Relaxed structures from a DFT study of cyclo[C(CH3)(SiH3)CHCHCHCH] adsorbed on Si-terminated PtSi(011) (axes b < a < c)

They can include metastable forms and reference structures, such as a clean host or a free molecule. Learned potentials proposed many of the starting structures, and made any amorphous part.

A slab (C6H10Pt48Si49), relaxed in rev-vdW-DF2 with the first 48 atoms held:
113
Lattice="13.2958 0 0 -5.9615 11.8844 0 0 0 25" pbc="T T F"
Si 6.135 1.099 6
Si 12.101 1.52 6
Si 1.321 4.07 6
Si 7.286 4.491 6
Si -3.494 7.041 6
Si 2.472 7.462 6
Si 4.988 10.012 6
Si -2.342 10.433 6
Pt 3.877 0.831 6.859
Pt 8.06 2.352 6.859
Pt -0.938 3.802 6.859
Pt 3.245 5.323 6.859
Pt 7.544 6.773 6.859
Pt -1.569 8.294 6.859
Pt 2.729 9.744 6.859
Pt 6.912 11.265 6.859
Pt 10.164 0.376 7.21
Pt 1.167 1.826 7.21
Pt 5.35 3.347 7.21
Pt 9.648 4.797 7.21
Pt 0.535 6.318 7.21
Pt 4.834 7.768 7.21
Pt -4.279 9.289 7.21
Pt 0.019 10.739 7.21
Si 7.906 0.108 8.069
Si 10.422 2.658 8.069
Si 3.091 3.079 8.069
Si 5.607 5.629 8.069
Si -1.723 6.051 8.069
Si 0.793 8.601 8.069
Si 6.758 9.022 8.069
Si -4.021 11.572 8.069
Si 4.608 0.151 9.099
Si 7.124 2.701 9.099
Si -0.206 3.122 9.099
Si 2.31 5.672 9.099
Si 8.275 6.093 9.099
Si -2.505 8.643 9.099
Si 3.461 9.065 9.099
Si 5.977 11.615 9.099
Pt 0.567 0.984 9.958
Pt 4.866 2.433 9.958
Pt 9.049 3.955 9.958
Pt 0.051 5.405 9.958
Pt 4.234 6.926 9.958
Pt 8.533 8.376 9.958
Pt -0.58 9.897 9.958
Pt 3.719 11.347 9.958
Pt 1.531 7.889 10.236
Pt 5.811 9.388 10.248
Pt 6.949 0.479 10.262
Pt 11.174 1.964 10.285
Pt 2.136 3.448 10.266
Pt 6.357 4.939 10.262
Pt -2.679 6.416 10.262
Pt -3.271 10.881 10.26
Si 2.834 1.305 11.117
Si 8.94 1.654 11.119
Si -1.971 4.275 11.13
Si 4.127 4.609 11.128
Si 6.523 7.24 11.107
Si -0.711 7.59 11.124
Si 1.735 10.194 11.059
Si 7.794 10.555 11.128
Si -0.455 1.232 12.301
Si 5.528 1.66 12.269
Si 8.06 4.226 12.276
Si 0.697 4.612 12.3
Si 3.222 7.143 12.266
Si 9.199 7.61 12.299
Si -1.615 10.157 12.279
Si 4.398 10.581 12.291
Pt 1.537 2.435 13.041
Pt 5.727 3.961 13.04
Pt 10.031 5.439 13.048
Pt 0.864 6.937 13.013
Pt 5.215 8.369 12.981
Pt 0.404 11.332 12.99
Pt 10.501 0.97 13.115
Pt -3.915 9.911 13.068
Pt 3.578 0.444 13.196
Pt 7.828 1.957 13.202
Pt -1.264 3.391 13.218
Pt 3.003 4.878 13.206
Pt 7.246 6.377 13.197
Pt 2.445 9.347 13.152
Pt 6.685 10.824 13.213
Pt -1.785 7.894 13.258
Si 4.961 6.118 14.15
Si 0.157 9.165 14.13
Si 2.571 11.702 14.133
Si 1.292 0.193 14.176
Si 3.817 2.741 14.169
Si 9.756 3.182 14.185
Si -1.005 5.698 14.154
Si 7.457 8.662 14.172
H 5.69 0.092 15.437
H 2.314 7.62 15.715
H 4.177 9.44 15.67
C 2.132 8.692 15.79
C 3.11 9.649 15.764
C 0.766 9.304 15.993
C 2.545 11.03 15.954
C 0.05 11.796 16.473
H 0.102 8.715 16.647
C 1.128 10.715 16.565
H 3.163 11.683 16.594
H 6.375 0.872 16.875
H -0.846 11.507 17.045
Si 1.437 10.468 18.448
H 2.514 9.47 18.712
H 1.832 11.784 19.033
H 0.164 10 19.073

A slab (C6H10Pt48Si49), relaxed in rev-vdW-DF2 with the first 48 atoms held:
113
Lattice="13.2958 0 0 -5.9615 11.8844 0 0 0 25" pbc="T T F"
Si 6.135 1.099 6
Si 12.101 1.52 6
Si 1.321 4.07 6
Si 7.286 4.491 6
Si -3.494 7.041 6
Si 2.472 7.462 6
Si 4.988 10.012 6
Si -2.342 10.433 6
Pt 3.877 0.831 6.859
Pt 8.06 2.352 6.859
Pt -0.938 3.802 6.859
Pt 3.245 5.323 6.859
Pt 7.544 6.773 6.859
Pt -1.569 8.294 6.859
Pt 2.729 9.744 6.859
Pt 6.912 11.265 6.859
Pt 10.164 0.376 7.21
Pt 1.167 1.826 7.21
Pt 5.35 3.347 7.21
Pt 9.648 4.797 7.21
Pt 0.535 6.318 7.21
Pt 4.834 7.768 7.21
Pt -4.279 9.289 7.21
Pt 0.019 10.739 7.21
Si 7.906 0.108 8.069
Si 10.422 2.658 8.069
Si 3.091 3.079 8.069
Si 5.607 5.629 8.069
Si -1.723 6.051 8.069
Si 0.793 8.601 8.069
Si 6.758 9.022 8.069
Si -4.021 11.572 8.069
Si 4.608 0.151 9.099
Si 7.124 2.701 9.099
Si -0.206 3.122 9.099
Si 2.31 5.672 9.099
Si 8.275 6.093 9.099
Si -2.505 8.643 9.099
Si 3.461 9.065 9.099
Si 5.977 11.615 9.099
Pt 0.567 0.984 9.958
Pt 4.866 2.433 9.958
Pt 9.049 3.955 9.958
Pt 0.051 5.405 9.958
Pt 4.234 6.926 9.958
Pt 8.533 8.376 9.958
Pt -0.58 9.897 9.958
Pt 3.719 11.347 9.958
Pt 1.529 7.889 10.233
Pt 5.811 9.389 10.247
Pt 6.949 0.476 10.271
Pt 11.173 1.964 10.284
Pt 2.135 3.447 10.265
Pt 6.358 4.94 10.261
Pt -2.679 6.416 10.262
Pt -3.271 10.879 10.258
Si 2.835 1.303 11.115
Si 8.94 1.654 11.12
Si -1.972 4.275 11.129
Si 4.127 4.61 11.124
Si 6.525 7.241 11.105
Si -0.713 7.592 11.124
Si 1.737 10.192 11.06
Si 7.794 10.557 11.125
Si -0.456 1.234 12.3
Si 5.531 1.662 12.271
Si 8.065 4.231 12.276
Si 0.694 4.613 12.3
Si 3.225 7.145 12.263
Si 9.202 7.614 12.3
Si -1.612 10.162 12.281
Si 4.397 10.583 12.29
Pt 1.537 2.437 13.043
Pt 5.73 3.968 13.032
Pt 10.035 5.443 13.048
Pt 0.864 6.941 13.006
Pt 5.22 8.369 12.975
Pt 0.401 11.341 13.012
Pt 10.498 0.971 13.118
Pt -3.914 9.917 13.062
Pt 3.576 0.453 13.194
Pt 7.83 1.963 13.201
Pt -1.264 3.392 13.217
Pt 2.998 4.882 13.2
Pt 7.249 6.38 13.197
Pt 2.449 9.346 13.153
Pt 6.682 10.825 13.21
Pt -1.783 7.9 13.262
Si 4.964 6.117 14.147
Si 0.16 9.166 14.133
Si 2.567 11.706 14.136
Si 1.285 0.194 14.171
Si 3.817 2.759 14.164
Si 9.759 3.188 14.188
Si -1.003 5.702 14.155
Si 7.46 8.667 14.171
H 4.205 9.443 15.62
H 2.358 7.605 15.661
C 2.166 8.676 15.739
C 3.137 9.642 15.72
H -1.433 11.48 15.782
H 6.189 1.403 15.878
C 2.56 11.016 15.942
C 0.798 9.276 15.975
Si 5.731 0.123 16.493
C 1.159 10.68 16.58
H 3.17 11.65 16.604
H 0.164 8.68 16.651
H 5.321 0.415 17.904
C 1.426 10.456 18.095
H 2.217 9.704 18.247
H 0.517 10.107 18.607
H 1.742 11.392 18.579

A slab (C6H10Pt48Si49), relaxed in rev-vdW-DF2 with the first 48 atoms held:
113
Lattice="13.2958 0 0 -5.9615 11.8844 0 0 0 25" pbc="T T F"
Si 6.135 1.099 6
Si 12.101 1.52 6
Si 1.321 4.07 6
Si 7.286 4.491 6
Si -3.494 7.041 6
Si 2.472 7.462 6
Si 4.988 10.012 6
Si -2.342 10.433 6
Pt 3.877 0.831 6.859
Pt 8.06 2.352 6.859
Pt -0.938 3.802 6.859
Pt 3.245 5.323 6.859
Pt 7.544 6.773 6.859
Pt -1.569 8.294 6.859
Pt 2.729 9.744 6.859
Pt 6.912 11.265 6.859
Pt 10.164 0.376 7.21
Pt 1.167 1.826 7.21
Pt 5.35 3.347 7.21
Pt 9.648 4.797 7.21
Pt 0.535 6.318 7.21
Pt 4.834 7.768 7.21
Pt -4.279 9.289 7.21
Pt 0.019 10.739 7.21
Si 7.906 0.108 8.069
Si 10.422 2.658 8.069
Si 3.091 3.079 8.069
Si 5.607 5.629 8.069
Si -1.723 6.051 8.069
Si 0.793 8.601 8.069
Si 6.758 9.022 8.069
Si -4.021 11.572 8.069
Si 4.608 0.151 9.099
Si 7.124 2.701 9.099
Si -0.206 3.122 9.099
Si 2.31 5.672 9.099
Si 8.275 6.093 9.099
Si -2.505 8.643 9.099
Si 3.461 9.065 9.099
Si 5.977 11.615 9.099
Pt 0.567 0.984 9.958
Pt 4.866 2.433 9.958
Pt 9.049 3.955 9.958
Pt 0.051 5.405 9.958
Pt 4.234 6.926 9.958
Pt 8.533 8.376 9.958
Pt -0.58 9.897 9.958
Pt 3.719 11.347 9.958
Pt 5.795 9.403 10.24
Pt 6.95 0.475 10.265
Pt 11.173 1.966 10.265
Pt 2.139 3.443 10.27
Pt 6.354 4.924 10.255
Pt -2.671 6.414 10.252
Pt 1.544 7.907 10.261
Pt -3.267 10.875 10.285
Si 6.527 7.241 11.038
Si 2.842 1.3 11.133
Si 8.942 1.635 11.123
Si -1.962 4.268 11.11
Si 4.116 4.612 11.13
Si -0.687 7.582 11.127
Si 1.688 10.215 11.115
Si 7.799 10.558 11.117
Si -0.421 1.226 12.289
Si 5.51 1.642 12.297
Si 8.037 4.164 12.266
Si 0.722 4.623 12.297
Si 3.209 7.159 12.303
Si 9.215 7.595 12.284
Si -1.611 10.138 12.304
Si 4.382 10.558 12.276
Pt 5.218 8.345 12.931
Pt 10.543 0.975 13.038
Pt 10.018 5.391 13.002
Pt 0.381 11.344 13.04
Pt 1.547 2.45 13.059
Pt 5.703 3.948 13.072
Pt 7.248 6.371 13.116
Pt 0.901 6.924 13.064
Pt -3.936 9.856 13.14
Pt 3.552 0.417 13.22
Pt 7.822 1.897 13.201
Pt -1.24 3.392 13.193
Pt -1.795 7.841 13.215
Pt 2.418 9.343 13.19
Pt 6.698 10.816 13.195
Pt 3.039 4.895 13.251
Si 5.024 6.132 14.145
Si 1.271 0.18 14.175
Si 3.811 2.716 14.176
Si 9.78 3.125 14.155
Si -1.024 5.677 14.166
Si 7.386 8.628 14.163
Si 0.141 9.098 14.168
Si 2.663 11.632 14.16
H 7.955 5.745 15.203
C 5.177 6.648 16.048
C 4.614 8.032 16.117
H 3.545 8.248 16.09
C 6.951 8.338 16.091
H 5.424 10.046 16.142
C 5.592 8.968 16.15
C 7.695 5.816 16.277
H 7.354 4.814 16.584
H 4.621 5.893 16.63
C 6.644 6.881 16.557
H 7.732 8.848 16.68
H 8.641 6.038 16.798
Si 6.529 6.918 18.483
H 6.208 5.534 18.942
H 7.867 7.318 19.014
H 5.49 7.859 18.987

A slab (C6H10Pt48Si49), relaxed in rev-vdW-DF2 with the first 48 atoms held:
113
Lattice="13.2958 0 0 -5.9615 11.8844 0 0 0 25" pbc="T T F"
Si 6.135 1.099 6
Si 12.101 1.52 6
Si 1.321 4.07 6
Si 7.286 4.491 6
Si -3.494 7.041 6
Si 2.472 7.462 6
Si 4.988 10.012 6
Si -2.342 10.433 6
Pt 3.877 0.831 6.859
Pt 8.06 2.352 6.859
Pt -0.938 3.802 6.859
Pt 3.245 5.323 6.859
Pt 7.544 6.773 6.859
Pt -1.569 8.294 6.859
Pt 2.729 9.744 6.859
Pt 6.912 11.265 6.859
Pt 10.164 0.376 7.21
Pt 1.167 1.826 7.21
Pt 5.35 3.347 7.21
Pt 9.648 4.797 7.21
Pt 0.535 6.318 7.21
Pt 4.834 7.768 7.21
Pt -4.279 9.289 7.21
Pt 0.019 10.739 7.21
Si 7.906 0.108 8.069
Si 10.422 2.658 8.069
Si 3.091 3.079 8.069
Si 5.607 5.629 8.069
Si -1.723 6.051 8.069
Si 0.793 8.601 8.069
Si 6.758 9.022 8.069
Si -4.021 11.572 8.069
Si 4.608 0.151 9.099
Si 7.124 2.701 9.099
Si -0.206 3.122 9.099
Si 2.31 5.672 9.099
Si 8.275 6.093 9.099
Si -2.505 8.643 9.099
Si 3.461 9.065 9.099
Si 5.977 11.615 9.099
Pt 0.567 0.984 9.958
Pt 4.866 2.433 9.958
Pt 9.049 3.955 9.958
Pt 0.051 5.405 9.958
Pt 4.234 6.926 9.958
Pt 8.533 8.376 9.958
Pt -0.58 9.897 9.958
Pt 3.719 11.347 9.958
Pt -2.69 6.391 10.236
Pt -3.269 10.889 10.248
Pt 6.947 0.47 10.284
Pt 11.177 1.967 10.262
Pt 2.137 3.441 10.26
Pt 6.365 4.941 10.266
Pt 1.553 7.912 10.262
Pt 5.805 9.383 10.262
Si 2.847 1.3 11.128
Si 8.945 1.64 11.13
Si -1.952 4.253 11.124
Si 4.136 4.604 11.117
Si 6.51 7.241 11.128
Si -0.721 7.607 11.059
Si 1.711 10.218 11.119
Si 7.788 10.562 11.107
Si -0.416 1.236 12.299
Si 5.546 1.631 12.3
Si 8.051 4.176 12.3
Si 0.748 4.596 12.279
Si 3.246 7.171 12.269
Si 9.181 7.568 12.266
Si -1.569 10.161 12.291
Si 4.405 10.585 12.276
Pt 10.566 1.006 13.048
Pt 5.728 3.951 13.041
Pt 10.054 5.369 13.013
Pt 0.892 6.928 12.99
Pt 5.214 8.381 13.04
Pt -3.912 9.9 12.98
Pt 1.559 2.431 13.068
Pt 0.4 11.307 13.115
Pt 3.584 0.429 13.213
Pt 7.839 1.876 13.218
Pt 3.034 4.883 13.196
Pt 7.254 6.357 13.206
Pt -1.797 7.862 13.152
Pt 2.48 9.361 13.202
Pt 6.692 10.821 13.197
Pt -1.199 3.43 13.258
Si -0.934 5.735 14.131
Si 0.252 9.031 14.131
Si 1.306 0.151 14.172
Si 3.834 2.727 14.175
Si 9.784 3.143 14.154
Si 4.979 6.126 14.169
Si 7.485 8.663 14.15
Si 2.71 11.633 14.185
H 1.768 6.609 15.437
H -3.283 6.969 15.715
H -2.491 9.451 15.666
C -2.242 7.288 15.789
C -1.826 8.591 15.76
C -1.083 6.343 15.994
C -0.339 8.707 15.952
C 1.465 6.821 16.473
H -1.31 5.486 16.648
C 0.016 7.301 16.565
H -0.036 9.554 16.591
H 2.162 7.576 16.87
H 1.607 5.892 17.049
Si -0.341 7.475 18.447
H -1.707 8.015 18.71
H 0.673 8.406 19.026
H -0.209 6.128 19.079

A slab (C6H10Pt48Si49), relaxed in rev-vdW-DF2 with the first 48 atoms held:
113
Lattice="13.2958 0 0 -5.9615 11.8844 0 0 0 25" pbc="T T F"
Si 6.135 1.099 6
Si 12.101 1.52 6
Si 1.321 4.07 6
Si 7.286 4.491 6
Si -3.494 7.041 6
Si 2.472 7.462 6
Si 4.988 10.012 6
Si -2.342 10.433 6
Pt 3.877 0.831 6.859
Pt 8.06 2.352 6.859
Pt -0.938 3.802 6.859
Pt 3.245 5.323 6.859
Pt 7.544 6.773 6.859
Pt -1.569 8.294 6.859
Pt 2.729 9.744 6.859
Pt 6.912 11.265 6.859
Pt 10.164 0.376 7.21
Pt 1.167 1.826 7.21
Pt 5.35 3.347 7.21
Pt 9.648 4.797 7.21
Pt 0.535 6.318 7.21
Pt 4.834 7.768 7.21
Pt -4.279 9.289 7.21
Pt 0.019 10.739 7.21
Si 7.906 0.108 8.069
Si 10.422 2.658 8.069
Si 3.091 3.079 8.069
Si 5.607 5.629 8.069
Si -1.723 6.051 8.069
Si 0.793 8.601 8.069
Si 6.758 9.022 8.069
Si -4.021 11.572 8.069
Si 4.608 0.151 9.099
Si 7.124 2.701 9.099
Si -0.206 3.122 9.099
Si 2.31 5.672 9.099
Si 8.275 6.093 9.099
Si -2.505 8.643 9.099
Si 3.461 9.065 9.099
Si 5.977 11.615 9.099
Pt 0.567 0.984 9.958
Pt 4.866 2.433 9.958
Pt 9.049 3.955 9.958
Pt 0.051 5.405 9.958
Pt 4.234 6.926 9.958
Pt 8.533 8.376 9.958
Pt -0.58 9.897 9.958
Pt 3.719 11.347 9.958
Pt 11.178 1.976 10.243
Pt 6.362 4.947 10.237
Pt 6.941 0.453 10.253
Pt 2.138 3.438 10.262
Pt -2.681 6.413 10.292
Pt 1.548 7.912 10.267
Pt 5.804 9.382 10.261
Pt -3.262 10.88 10.263
Si 2.846 1.295 11.128
Si 8.905 1.663 11.092
Si -1.964 4.277 11.119
Si 4.119 4.622 11.102
Si 6.519 7.241 11.124
Si -0.68 7.579 11.133
Si 1.71 10.202 11.13
Si 7.809 10.541 11.113
Si -0.413 1.216 12.269
Si 5.532 1.609 12.25
Si 8.068 4.218 12.285
Si 0.729 4.633 12.283
Si 3.254 7.17 12.296
Si 9.23 7.557 12.307
Si -1.549 10.117 12.302
Si 4.417 10.532 12.29
Pt 10.529 0.98 12.92
Pt 5.714 3.96 12.938
Pt 1.553 2.433 13.035
Pt -3.874 9.876 13.042
Pt 0.94 6.939 13.054
Pt 5.23 8.363 13.066
Pt 0.438 11.32 13.07
Pt 3.605 0.405 13.198
Pt 7.859 1.932 13.24
Pt -1.212 3.403 13.187
Pt 3.023 4.873 13.199
Pt 10.022 5.35 13.155
Pt 7.256 6.367 13.21
Pt -1.772 7.818 13.226
Pt 2.472 9.36 13.247
Pt 6.72 10.8 13.192
Si 3.811 2.716 14.147
Si 2.737 11.666 14.148
Si 1.327 0.168 14.153
Si 9.88 3.033 14.214
Si -0.958 5.671 14.182
Si 4.977 6.085 14.163
Si 7.52 8.653 14.174
Si 0.173 9.079 14.176
H 6.822 2.464 14.772
C 9.179 0.096 16.036
H 5.386 11.253 15.993
C 10.673 0.223 16.066
C 11.066 1.516 16.123
H 12.103 1.854 16.091
C 9.889 2.45 16.12
Si 6.981 2.034 16.238
H 6.01 0.937 16.511
C 8.745 1.495 16.606
H 2.819 11.149 16.639
H 10.004 3.337 16.763
H 6.657 3.27 17.016
C 8.805 1.41 18.155
H 8.043 0.715 18.543
H 9.791 1.051 18.486
H 8.627 2.397 18.61
